Relaxed point defects in Pt3In4 (R-3m)

Each is one defect in a periodic cell, named by the atoms that it adds and removes. Nearby atoms may have rearranged, and its site needn't be the most stable one. Unless it was free, the lattice is the bulk crystal's, which may come from another functional.

One In vacancy (In27Pt21), relaxed in r2SCAN:
48
Lattice="8.4174 7.2897 0 -10.5217 3.6448 0 25.2521 4.8598 9.6188" pbc="T T T"
Pt -2.133 3.635 0.008
Pt -6.307 3.674 0.008
Pt 2.124 3.683 0.033
Pt -4.186 7.27 0.008
Pt 0.023 7.253 0.033
Pt 4.165 7.288 0.033
In 0.004 2.453 1.312
In 6.291 6.067 1.312
In 0.018 9.705 1.312
In 4.238 2.46 1.408
In -2.093 6.034 1.408
In 4.168 9.73 1.408
In 2.104 6.075 1.464
Pt 8.417 7.29 2.567
Pt 2.095 3.57 2.828
Pt 6.41 3.701 2.816
Pt -0.06 7.335 2.828
Pt 4.278 7.319 2.828
Pt 12.529 7.346 2.816
Pt 6.313 10.822 2.816
In 4.223 4.843 3.928
In 12.633 4.881 3.928
In 14.73 8.505 3.916
In 8.395 12.145 3.928
In 8.431 5.172 4.126
In 6.577 8.337 4.126
In 10.244 8.36 4.126
In 14.75 3.657 5.672
In 16.833 7.235 5.669
In 12.579 7.318 5.669
In 10.522 10.911 5.672
In 18.919 10.946 5.672
In 14.778 10.961 5.669
Pt 14.73 8.505 6.78
Pt 18.932 8.501 6.836
Pt 23.154 8.5 6.836
Pt 21.044 12.157 6.836
Pt 16.848 4.835 6.883
Pt 10.494 8.505 6.883
Pt 16.85 12.173 6.883
In 23.107 6.071 8.228
In 21.043 9.72 8.233
In 16.852 9.757 8.228
In 23.172 13.331 8.228
In 18.925 6.082 8.255
In 25.253 9.704 8.255
In 18.952 13.373 8.255
Pt 14.73 8.505 9.496
